Relaxed structures from a DFT study of N at the asymmetric 52.2° grain boundary (3 -4 0)/(2 -11 10) (Σ75) in fcc Ir

They can include metastable forms and reference structures, such as a clean host or a free molecule. Learned potentials proposed many of the starting structures, and made any amorphous part.

A form of the boundary (Ir239N8), relaxed in r2SCAN:
247
Lattice="9.8028 0 -0.009 2.2622 11.3109 -0.0058 4.028 -0.2882 31.8839" pbc="T T T"
Ir 8.485 0.266 0.2
Ir 9.23 4.03 0.185
Ir 9.987 7.805 0.18
Ir 5.843 0.793 0.6
Ir 6.6 4.564 0.581
Ir 7.347 8.33 0.56
Ir 3.195 1.318 0.94
Ir 4.714 8.863 0.944
Ir 3.958 5.097 0.979
Ir 0.56 1.855 1.346
Ir 1.318 5.621 1.32
Ir 2.069 9.39 1.337
Ir 7.729 2.375 1.744
Ir 8.469 6.158 1.703
Ir 9.23 9.901 1.713
Ir 5.09 2.9 2.109
Ir 5.831 6.669 2.117
Ir 6.588 10.441 2.097
Ir 2.462 3.45 2.538
Ir 3.207 7.209 2.51
Ir 3.963 10.967 2.486
Ir 8.862 0.18 2.9
Ir 9.613 3.962 2.867
Ir 10.359 7.74 2.871
Ir 6.223 0.695 3.289
Ir 6.968 4.493 3.28
Ir 7.738 8.232 3.274
Ir 3.573 1.227 3.62
Ir 5.085 8.764 3.626
Ir 4.348 5.038 3.685
Ir 0.954 1.763 4.014
Ir 1.701 5.577 3.999
Ir 2.463 9.311 4.072
Ir 8.083 2.286 4.44
Ir 8.871 6.092 4.368
Ir 9.637 9.835 4.415
Ir 7.01 10.342 4.731
Ir 5.44 2.772 4.787
Ir 6.229 6.581 4.825
Ir 4.33 10.937 5.145
Ir 2.839 3.383 5.165
Ir 3.566 7.156 5.288
Ir 9.975 3.895 5.511
Ir 10.77 7.666 5.515
Ir 9.239 0.145 5.555
Ir 6.557 0.634 6.007
Ir 7.384 4.463 6.01
Ir 5.562 8.673 6.221
Ir 4.794 4.575 6.49
Ir 8.347 8.749 6.474
N 2.935 0.455 6.734
N 1.717 3.981 6.701
Ir 2.823 9.374 6.769
Ir 9.31 6.02 6.918
N 3.584 6.045 6.984
Ir 4.066 2.069 7.069
Ir 8.638 2.173 7.128
Ir 6.792 10.708 7.272
Ir 6.89 6.781 7.386
N 7.41 3.584 7.826
Ir 11.662 5.675 7.847
Ir 10.338 10.905 7.886
Ir 10.622 8.184 8.056
Ir 11.398 2.834 8.255
Ir 1.911 0.151 8.372
Ir 4.83 6.117 8.648
Ir 4.596 8.803 8.588
Ir 5.607 3.443 8.772
Ir 5.888 0.805 8.909
Ir 8.425 9.35 9.017
Ir 8.993 3.98 9.071
Ir 8.729 6.685 9.292
Ir 9.533 1.248 9.426
Ir 12.181 9.882 9.517
Ir 2.725 7.26 9.749
Ir 3.53 1.853 9.834
Ir 3.116 4.476 9.853
Ir 6.17 10.469 10.022
Ir 6.502 7.744 10.102
Ir 6.893 5.107 10.365
Ir 7.295 2.416 10.504
Ir 9.921 11.008 10.541
Ir 10.276 8.316 10.729
Ir 10.648 5.606 10.772
Ir 11.002 2.944 10.91
Ir 1.631 0.255 11.064
Ir 4.312 8.891 11.222
Ir 4.602 6.178 11.322
Ir 5.01 3.492 11.447
Ir 5.389 0.822 11.553
Ir 8.002 9.425 11.689
Ir 8.418 6.731 11.891
Ir 8.792 4.054 11.985
Ir 9.163 1.346 12.1
Ir 11.797 9.986 12.231
Ir 12.169 7.298 12.376
Ir 2.744 4.595 12.494
Ir 3.117 1.907 12.591
Ir 5.764 10.539 12.747
Ir 6.138 7.842 12.874
Ir 6.514 5.159 13.014
Ir 6.898 2.465 13.134
Ir 9.528 11.079 13.257
Ir 9.907 8.407 13.402
Ir 10.296 5.713 13.513
Ir 10.669 3.015 13.63
Ir 11.051 0.33 13.781
Ir 3.881 8.95 13.912
Ir 4.256 6.262 14.028
Ir 4.637 3.569 14.143
Ir 5.012 0.884 14.257
Ir 7.656 9.506 14.406
Ir 8.025 6.821 14.557
Ir 8.417 4.126 14.651
Ir 8.787 1.428 14.784
Ir 11.423 10.059 14.919
Ir 11.807 7.373 15.045
Ir 12.182 4.678 15.16
Ir 2.759 1.988 15.292
Ir 5.395 10.612 15.423
Ir 5.768 7.921 15.557
Ir 6.143 5.231 15.687
Ir 6.525 2.538 15.8
Ir 9.163 11.162 15.938
Ir 9.539 8.474 16.088
Ir 9.921 5.781 16.2
Ir 10.296 3.091 16.331
Ir 10.668 0.4 16.465
Ir 13.305 9.024 16.596
Ir 3.882 6.334 16.727
Ir 4.256 3.639 16.843
Ir 4.641 0.953 16.968
Ir 7.277 9.584 17.103
Ir 7.647 6.886 17.237
Ir 8.039 4.191 17.33
Ir 8.408 1.506 17.481
Ir 11.051 10.128 17.631
Ir 11.426 7.444 17.744
Ir 11.808 4.75 17.859
Ir 12.183 2.062 17.975
Ir 5.012 10.682 18.107
Ir 5.395 7.997 18.257
Ir 5.768 5.299 18.375
Ir 6.157 2.605 18.485
Ir 6.536 -0.067 18.631
Ir 9.165 8.547 18.753
Ir 9.549 5.853 18.874
Ir 9.925 3.17 19.013
Ir 10.3 0.473 19.141
Ir 12.947 9.105 19.296
Ir 13.32 6.417 19.394
Ir 3.895 3.714 19.512
Ir 4.267 1.026 19.657
Ir 6.901 9.666 19.787
Ir 7.272 6.958 19.903
Ir 7.645 4.281 19.996
Ir 8.061 1.587 20.198
Ir 10.674 10.19 20.335
Ir 11.054 7.52 20.44
Ir 11.462 4.834 20.565
Ir 11.752 2.121 20.665
Ir 14.433 10.757 20.823
Ir 5.061 8.068 20.978
Ir 5.415 5.407 21.115
Ir 5.788 2.696 21.158
Ir 6.143 0.004 21.346
Ir 8.769 8.596 21.384
Ir 9.17 5.906 21.522
Ir 9.561 3.268 21.785
Ir 9.894 0.544 21.865
Ir 12.947 6.536 22.034
Ir 13.339 3.752 22.139
Ir 12.534 9.159 22.054
Ir 3.882 1.13 22.37
Ir 6.531 9.764 22.461
Ir 7.335 4.327 22.596
Ir 7.071 7.032 22.816
Ir 7.639 1.662 22.87
Ir 10.176 10.208 22.979
Ir 10.456 7.569 23.116
Ir 11.233 4.895 23.239
Ir 11.467 2.209 23.3
Ir 14.153 10.861 23.515
Ir 4.666 8.178 23.633
Ir 5.442 2.828 23.832
Ir 5.726 0.107 24.002
Ir 4.401 5.337 24.041
N 8.653 7.428 24.061
Ir 9.174 4.231 24.502
Ir 9.272 0.304 24.615
Ir 7.426 8.839 24.76
Ir 11.997 8.943 24.818
N 12.479 4.967 24.903
Ir 6.754 4.992 24.97
Ir 13.241 1.638 25.118
N 14.347 7.031 25.187
N 13.129 10.557 25.153
Ir 7.717 2.263 25.413
Ir 11.27 6.437 25.397
Ir 10.502 2.339 25.666
Ir 8.68 6.549 25.877
Ir 9.507 10.378 25.88
Ir 6.825 10.867 26.333
Ir 5.294 3.346 26.372
Ir 6.089 7.117 26.377
Ir 12.497 3.856 26.6
Ir 11.734 0.075 26.743
Ir 13.224 7.629 26.723
Ir 9.834 4.431 27.063
Ir 10.624 8.24 27.1
Ir 9.054 0.67 27.156
Ir 7.98 8.726 27.447
Ir 6.427 1.177 27.473
Ir 7.192 4.92 27.52
Ir 13.601 1.701 27.815
Ir 14.363 5.435 27.888
Ir 15.11 9.249 27.874
Ir 11.715 5.974 28.202
Ir 10.978 2.248 28.261
Ir 12.491 9.786 28.268
Ir 8.326 2.78 28.614
Ir 9.096 6.519 28.607
Ir 9.84 10.317 28.598
Ir 5.705 3.273 29.017
Ir 6.451 7.05 29.021
Ir 7.201 10.832 28.987
Ir 13.602 7.562 29.35
Ir 12.101 0.045 29.402
Ir 12.857 3.803 29.377
Ir 9.476 0.572 29.791
Ir 10.232 4.343 29.771
Ir 10.974 8.112 29.778
Ir 8.334 8.637 30.144
Ir 6.834 1.111 30.175
Ir 7.594 4.854 30.185
Ir 15.504 9.157 30.541
Ir 13.995 1.622 30.55
Ir 14.746 5.391 30.567
Ir 11.349 2.149 30.943
Ir 12.106 5.915 30.909
Ir 12.869 9.694 30.947
Ir 8.717 2.683 31.328
Ir 9.464 6.448 31.306
Ir 10.22 10.219 31.287
Ir 6.077 3.207 31.708
Ir 6.834 6.982 31.702
Ir 7.579 10.747 31.688

A form of the boundary (Ir239N8), relaxed in r2SCAN:
247
Lattice="9.8028 0 0.0093 2.2622 11.3109 -0.0018 3.4874 0.0949 31.9245" pbc="T T T"
Ir 8.481 0.271 0.195
Ir 9.234 4.036 0.19
Ir 9.99 7.798 0.205
Ir 5.841 0.796 0.566
Ir 6.594 4.563 0.574
Ir 7.351 8.327 0.576
Ir 3.198 1.322 0.946
Ir 3.955 5.087 0.952
Ir 4.721 8.863 0.957
Ir 0.562 1.847 1.346
Ir 1.318 5.616 1.33
Ir 2.072 9.391 1.336
Ir 7.725 2.373 1.734
Ir 8.479 6.15 1.739
Ir 9.229 9.917 1.717
Ir 5.086 2.9 2.105
Ir 5.838 6.674 2.108
Ir 6.6 10.438 2.125
Ir 2.453 3.44 2.485
Ir 3.193 7.199 2.471
Ir 3.961 10.965 2.504
Ir 8.871 0.192 2.887
Ir 9.6 3.964 2.892
Ir 10.372 7.739 2.895
Ir 6.191 0.717 3.266
Ir 6.973 4.485 3.261
Ir 7.742 8.247 3.307
Ir 4.339 5.035 3.649
Ir 5.072 8.757 3.632
Ir 3.566 1.245 3.652
Ir 0.962 1.786 4.011
Ir 1.681 5.538 4.025
Ir 2.451 9.29 4.024
Ir 8.113 2.323 4.409
Ir 8.864 6.067 4.418
Ir 9.627 9.841 4.404
Ir 5.428 2.845 4.812
Ir 6.215 6.577 4.794
Ir 7.01 10.338 4.82
Ir 2.798 3.389 5.094
Ir 3.573 7.109 5.227
Ir 4.433 10.916 5.183
Ir 9.197 0.184 5.59
Ir 10.047 3.821 5.618
Ir 10.775 7.631 5.555
Ir 6.601 0.698 5.851
Ir 7.345 4.45 5.994
Ir 8.202 8.267 6.086
Ir 5.484 8.609 6.245
Ir 4.727 4.891 6.37
Ir 2.062 5.359 6.675
Ir 2.686 9.266 6.724
N 3.261 11.193 6.715
N 5.133 0.98 7.111
Ir 8.466 2.267 7.1
Ir 3.8 2.381 7.133
Ir 9.317 5.99 7.052
Ir 6.7 6.577 7.4
Ir 6.274 10.695 7.389
N 7.227 3.654 7.843
Ir 10.311 8.42 7.995
Ir 10.074 11.126 7.959
Ir 11.143 3.106 8.198
Ir 1.773 0.427 8.42
N 2.737 6.003 8.374
Ir 4.455 9.012 8.597
Ir 4.666 6.269 8.741
Ir 5.424 3.625 8.757
Ir 8.161 9.523 8.946
Ir 5.619 0.936 9.011
Ir 8.797 4.139 9.092
Ir 8.51 6.883 9.284
Ir 9.306 1.462 9.437
Ir 11.968 10.063 9.482
Ir 12.228 7.451 9.663
Ir 2.827 4.66 9.819
Ir 3.276 2.075 9.861
Ir 5.919 10.652 10.085
Ir 6.267 7.936 10.189
Ir 6.665 5.297 10.357
Ir 7.038 2.582 10.533
Ir 9.689 11.187 10.581
Ir 10.043 8.51 10.7
Ir 10.377 5.796 10.831
Ir 10.77 3.148 10.898
Ir 1.38 0.456 11.083
Ir 4.046 9.07 11.221
Ir 4.381 6.376 11.396
Ir 4.777 3.695 11.471
Ir 5.137 1.006 11.616
Ir 7.782 9.617 11.717
Ir 8.188 6.935 11.897
Ir 8.54 4.24 11.987
Ir 8.921 1.531 12.113
Ir 11.565 10.175 12.244
Ir 11.931 7.481 12.37
Ir 2.504 4.799 12.5
Ir 2.879 2.107 12.615
Ir 5.512 10.728 12.765
Ir 5.902 8.038 12.9
Ir 6.281 5.355 13.029
Ir 6.646 2.659 13.16
Ir 9.289 11.273 13.286
Ir 9.679 8.595 13.406
Ir 10.052 5.902 13.542
Ir 10.425 3.206 13.631
Ir 10.813 0.521 13.786
Ir 3.639 9.139 13.928
Ir 4.009 6.456 14.055
Ir 4.394 3.762 14.167
Ir 4.761 1.072 14.306
Ir 7.416 9.697 14.416
Ir 7.788 7.009 14.577
Ir 8.173 4.316 14.663
Ir 8.547 1.623 14.801
Ir 11.187 10.25 14.921
Ir 11.565 7.561 15.061
Ir 11.942 4.866 15.174
Ir 2.511 2.18 15.309
Ir 5.15 10.799 15.449
Ir 5.529 8.111 15.572
Ir 5.904 5.423 15.709
Ir 6.283 2.729 15.825
Ir 8.922 11.353 15.959
Ir 9.3 8.666 16.096
Ir 9.679 5.971 16.212
Ir 10.054 3.284 16.349
Ir 10.433 0.595 16.472
Ir 13.071 9.215 16.612
Ir 3.64 6.529 16.747
Ir 4.018 3.833 16.86
Ir 4.396 1.145 17
Ir 7.035 9.771 17.12
Ir 7.795 4.386 17.344
Ir 7.409 7.079 17.259
Ir 8.166 1.698 17.506
Ir 10.822 10.323 17.615
Ir 11.189 7.633 17.755
Ir 11.573 4.938 17.866
Ir 11.944 2.255 17.993
Ir 4.77 10.873 18.135
Ir 5.158 8.189 18.29
Ir 5.531 5.493 18.379
Ir 5.904 2.8 18.515
Ir 6.294 0.122 18.635
Ir 8.937 8.736 18.761
Ir 9.301 6.04 18.892
Ir 9.681 3.357 19.021
Ir 10.07 0.667 19.157
Ir 12.704 9.287 19.306
Ir 13.079 6.596 19.421
Ir 3.652 3.914 19.551
Ir 4.018 1.22 19.677
Ir 6.662 9.863 19.808
Ir 7.043 7.155 19.934
Ir 7.395 4.46 20.025
Ir 7.801 1.778 20.204
Ir 10.446 10.388 20.305
Ir 11.202 5.018 20.526
Ir 10.806 7.7 20.45
Ir 11.537 2.325 20.7
Ir 14.203 10.938 20.838
Ir 4.813 8.247 21.023
Ir 5.205 5.599 21.09
Ir 5.54 2.885 21.221
Ir 5.893 0.207 21.34
Ir 8.545 8.813 21.388
Ir 8.918 6.098 21.564
Ir 9.316 3.459 21.732
Ir 9.663 0.742 21.836
Ir 12.756 6.734 22.102
Ir 12.306 9.32 22.06
Ir 3.355 3.944 22.259
Ir 3.614 1.332 22.439
Ir 6.277 9.932 22.484
Ir 7.073 4.512 22.637
Ir 6.785 7.256 22.829
Ir 9.964 10.459 22.911
Ir 7.421 1.871 22.975
Ir 10.917 5.125 23.18
Ir 10.159 7.769 23.164
Ir 11.127 2.382 23.324
N 12.845 5.391 23.547
Ir 13.81 10.967 23.501
Ir 4.44 8.289 23.723
Ir 5.271 2.975 23.926
Ir 5.509 0.269 23.962
N 8.356 7.741 24.078
Ir 9.309 0.7 24.532
Ir 8.883 4.818 24.521
Ir 11.783 9.013 24.789
Ir 7.116 9.128 24.821
N 10.449 10.414 24.81
Ir 6.266 5.405 24.869
N 12.322 0.202 25.206
Ir 12.897 2.128 25.197
Ir 13.521 6.035 25.246
Ir 10.855 6.504 25.551
Ir 10.099 2.786 25.676
Ir 7.381 3.128 25.835
Ir 8.238 6.944 25.927
Ir 8.982 10.697 26.07
Ir 5.535 7.574 26.303
Ir 6.386 11.211 26.331
Ir 4.807 3.764 26.366
Ir 11.149 0.479 26.738
Ir 12.01 4.286 26.694
Ir 12.785 8.006 26.828
Ir 8.572 1.056 27.101
Ir 9.368 4.818 27.128
Ir 10.154 8.55 27.109
Ir 5.956 1.554 27.517
Ir 6.718 5.328 27.503
Ir 7.47 9.071 27.513
Ir 13.131 2.104 27.897
Ir 13.902 5.857 27.896
Ir 14.621 9.609 27.91
Ir 10.51 2.638 28.289
Ir 11.244 6.36 28.273
Ir 12.017 10.15 28.269
Ir 7.84 3.147 28.614
Ir 8.61 6.91 28.66
Ir 9.392 10.678 28.656
Ir 5.211 3.655 29.026
Ir 5.983 7.43 29.029
Ir 6.712 11.203 29.035
Ir 11.622 0.429 29.417
Ir 12.39 4.196 29.45
Ir 13.13 7.955 29.436
Ir 8.982 0.957 29.796
Ir 9.745 4.721 29.814
Ir 10.497 8.494 29.816
Ir 6.354 1.478 30.205
Ir 7.104 5.245 30.182
Ir 7.857 9.021 30.187
Ir 13.511 2.004 30.585
Ir 14.265 5.779 30.592
Ir 15.021 9.548 30.576
Ir 10.862 2.531 30.964
Ir 11.628 6.307 30.969
Ir 12.385 10.073 30.975
Ir 8.232 3.067 31.345
Ir 8.989 6.832 31.347
Ir 9.741 10.599 31.355
Ir 5.593 3.596 31.716
Ir 6.348 7.358 31.731
Ir 7.101 11.124 31.726

A form of the boundary (Ir239N8), relaxed in r2SCAN:
247
Lattice="9.8028 0 0.0037 2.2622 11.3109 -0.0048 3.9971 -0.0576 31.8811" pbc="T T T"
Ir 8.48 0.268 0.196
Ir 9.23 4.033 0.191
Ir 9.985 7.804 0.177
Ir 5.842 0.791 0.598
Ir 6.596 4.566 0.579
Ir 7.345 8.332 0.557
Ir 3.198 1.321 0.942
Ir 4.714 8.863 0.938
Ir 3.958 5.092 0.978
Ir 0.557 1.856 1.344
Ir 1.316 5.621 1.323
Ir 2.07 9.393 1.334
Ir 7.724 2.376 1.747
Ir 8.473 6.155 1.704
Ir 9.229 9.903 1.718
Ir 5.09 2.899 2.114
Ir 5.833 6.666 2.109
Ir 6.591 10.435 2.099
Ir 2.468 3.451 2.541
Ir 3.209 7.195 2.501
Ir 3.957 10.97 2.478
Ir 8.864 0.192 2.915
Ir 9.608 3.955 2.875
Ir 10.366 7.746 2.879
Ir 6.221 0.702 3.295
Ir 6.968 4.483 3.275
Ir 7.731 8.231 3.277
Ir 3.576 1.244 3.629
Ir 5.087 8.749 3.613
Ir 4.342 5.027 3.691
Ir 0.962 1.775 3.994
Ir 1.695 5.571 4
Ir 2.453 9.286 4.015
Ir 8.081 2.29 4.443
Ir 8.865 6.085 4.368
Ir 9.634 9.845 4.41
Ir 6.993 10.371 4.739
Ir 5.432 2.78 4.813
Ir 6.229 6.575 4.802
Ir 4.448 10.935 5.133
Ir 2.849 3.37 5.199
Ir 3.56 7.161 5.28
Ir 9.984 3.89 5.526
Ir 10.74 7.667 5.514
Ir 9.226 0.19 5.604
Ir 6.472 0.62 6.037
Ir 7.388 4.484 6.002
Ir 5.577 8.662 6.197
Ir 4.807 4.633 6.47
Ir 8.363 8.906 6.517
N 1.735 4.062 6.694
Ir 2.784 9.302 6.73
N 3.345 11.212 6.695
Ir 9.315 6.016 6.928
N 3.603 6.091 6.998
Ir 8.534 2.234 7.134
Ir 4.04 2.06 7.182
Ir 6.943 6.844 7.346
Ir 6.583 10.739 7.311
N 7.381 3.669 7.846
Ir 11.67 5.75 7.851
Ir 10.273 11 7.93
Ir 10.592 8.263 8.046
Ir 11.421 2.944 8.265
Ir 2.027 0.362 8.362
Ir 4.863 6.226 8.631
Ir 4.637 8.941 8.57
Ir 5.571 3.535 8.775
Ir 5.838 0.888 8.864
Ir 8.407 9.462 9.041
Ir 8.985 4.075 9.06
Ir 8.726 6.786 9.287
Ir 9.52 1.369 9.415
Ir 12.204 9.999 9.476
Ir 2.743 7.373 9.733
Ir 3.559 1.984 9.862
Ir 3.131 4.604 9.862
Ir 6.169 10.588 10.031
Ir 6.506 7.852 10.122
Ir 6.878 5.207 10.351
Ir 7.29 2.514 10.5
Ir 9.934 11.119 10.554
Ir 10.276 8.43 10.708
Ir 10.654 5.719 10.761
Ir 11.007 3.062 10.907
Ir 1.631 0.372 11.052
Ir 4.314 9.003 11.21
Ir 4.607 6.291 11.318
Ir 5.026 3.608 11.467
Ir 5.393 0.928 11.555
Ir 8.014 9.535 11.706
Ir 8.426 6.845 11.885
Ir 8.792 4.16 11.97
Ir 9.166 1.459 12.093
Ir 11.804 10.097 12.221
Ir 12.172 7.409 12.361
Ir 2.746 4.711 12.495
Ir 3.121 2.022 12.591
Ir 5.771 10.649 12.745
Ir 6.144 7.954 12.872
Ir 6.524 5.272 13.01
Ir 6.903 2.577 13.136
Ir 9.532 11.193 13.257
Ir 9.916 8.517 13.397
Ir 10.296 5.822 13.505
Ir 10.676 3.127 13.628
Ir 11.06 0.442 13.762
Ir 3.884 9.063 13.898
Ir 4.261 6.376 14.022
Ir 4.64 3.681 14.143
Ir 5.014 0.995 14.261
Ir 7.66 9.62 14.409
Ir 8.423 4.238 14.645
Ir 8.033 6.931 14.554
Ir 8.795 1.54 14.776
Ir 11.431 10.171 14.909
Ir 11.811 7.484 15.036
Ir 12.188 4.79 15.16
Ir 2.762 2.1 15.294
Ir 5.399 10.723 15.424
Ir 5.774 8.033 15.551
Ir 6.146 5.345 15.684
Ir 6.529 2.649 15.797
Ir 9.168 11.274 15.935
Ir 9.545 8.588 16.083
Ir 9.928 5.892 16.196
Ir 10.3 3.204 16.329
Ir 10.675 0.514 16.456
Ir 13.312 9.137 16.585
Ir 3.886 6.447 16.719
Ir 4.263 3.753 16.844
Ir 4.643 1.067 16.97
Ir 7.279 9.697 17.103
Ir 7.651 7 17.235
Ir 8.041 4.306 17.326
Ir 8.414 1.617 17.471
Ir 11.06 10.242 17.619
Ir 11.434 7.556 17.737
Ir 11.813 4.862 17.858
Ir 12.19 2.174 17.982
Ir 5.014 10.795 18.117
Ir 5.398 8.11 18.252
Ir 5.778 5.415 18.375
Ir 6.158 2.72 18.483
Ir 6.542 0.044 18.623
Ir 9.171 8.66 18.743
Ir 9.55 5.965 18.869
Ir 9.93 3.283 19.007
Ir 10.303 0.589 19.134
Ir 12.953 9.215 19.288
Ir 13.328 6.526 19.384
Ir 3.902 3.828 19.519
Ir 4.27 1.14 19.658
Ir 6.908 9.779 19.787
Ir 7.282 7.077 19.91
Ir 7.648 4.393 19.995
Ir 8.06 1.702 20.173
Ir 10.681 10.309 20.325
Ir 11.048 7.629 20.413
Ir 11.467 4.947 20.562
Ir 11.76 2.234 20.669
Ir 14.443 10.865 20.828
Ir 5.067 8.175 20.973
Ir 5.42 5.518 21.118
Ir 5.798 2.807 21.171
Ir 6.14 0.118 21.325
Ir 8.784 8.723 21.38
Ir 9.196 6.03 21.528
Ir 9.905 0.649 21.848
Ir 9.568 3.385 21.758
Ir 12.943 6.634 22.018
Ir 12.515 9.253 22.018
Ir 13.331 3.865 22.146
Ir 3.87 1.238 22.403
Ir 6.554 9.868 22.465
Ir 7.348 4.451 22.593
Ir 7.667 1.776 22.839
Ir 7.089 7.162 22.82
Ir 10.236 10.349 23.016
Ir 10.503 7.702 23.104
Ir 11.211 5.012 23.249
Ir 11.437 2.296 23.309
Ir 14.047 10.875 23.517
Ir 4.653 8.293 23.615
Ir 5.482 2.974 23.833
Ir 5.801 0.237 23.949
Ir 4.404 5.487 24.028
N 8.693 7.568 24.034
Ir 9.131 4.393 24.534
Ir 9.491 0.498 24.569
Ir 7.54 9.003 24.745
Ir 12.034 9.177 24.698
N 12.471 5.146 24.882
Ir 6.759 5.221 24.952
Ir 13.29 1.935 25.149
N 12.729 0.025 25.185
N 14.339 7.175 25.186
Ir 7.711 2.331 25.362
Ir 11.267 6.604 25.41
Ir 10.497 2.575 25.682
Ir 9.602 10.617 25.843
Ir 8.686 6.753 25.878
Ir 6.848 11.047 26.276
Ir 5.334 3.57 26.365
Ir 6.09 7.348 26.354
Ir 12.514 4.076 26.6
Ir 11.626 0.302 26.747
Ir 13.225 7.868 26.681
Ir 9.081 0.866 27.141
Ir 9.845 4.662 27.078
Ir 10.642 8.457 27.066
Ir 7.993 8.947 27.436
Ir 6.44 1.392 27.469
Ir 7.209 5.152 27.512
Ir 13.621 1.951 27.864
Ir 14.379 5.667 27.88
Ir 15.112 9.462 27.885
Ir 11.732 6.211 28.189
Ir 10.987 2.488 28.266
Ir 12.498 9.993 28.25
Ir 8.343 3.007 28.602
Ir 9.106 6.755 28.604
Ir 9.853 10.535 28.584
Ir 5.708 3.491 29.001
Ir 6.466 7.282 29.005
Ir 7.21 11.046 28.964
Ir 13.606 7.786 29.339
Ir 12.117 0.267 29.402
Ir 12.865 4.042 29.378
Ir 9.483 0.803 29.781
Ir 10.241 4.571 29.77
Ir 10.984 8.338 29.765
Ir 8.35 8.861 30.132
Ir 6.845 1.334 30.162
Ir 7.601 5.083 30.175
Ir 14.004 1.844 30.546
Ir 15.517 9.382 30.536
Ir 14.758 5.617 30.557
Ir 11.36 2.374 30.942
Ir 12.116 6.145 30.902
Ir 12.876 9.917 30.938
Ir 8.729 2.906 31.322
Ir 9.478 6.672 31.301
Ir 10.232 10.446 31.282
Ir 6.089 3.434 31.702
Ir 6.844 7.204 31.689
Ir 7.594 10.97 31.683
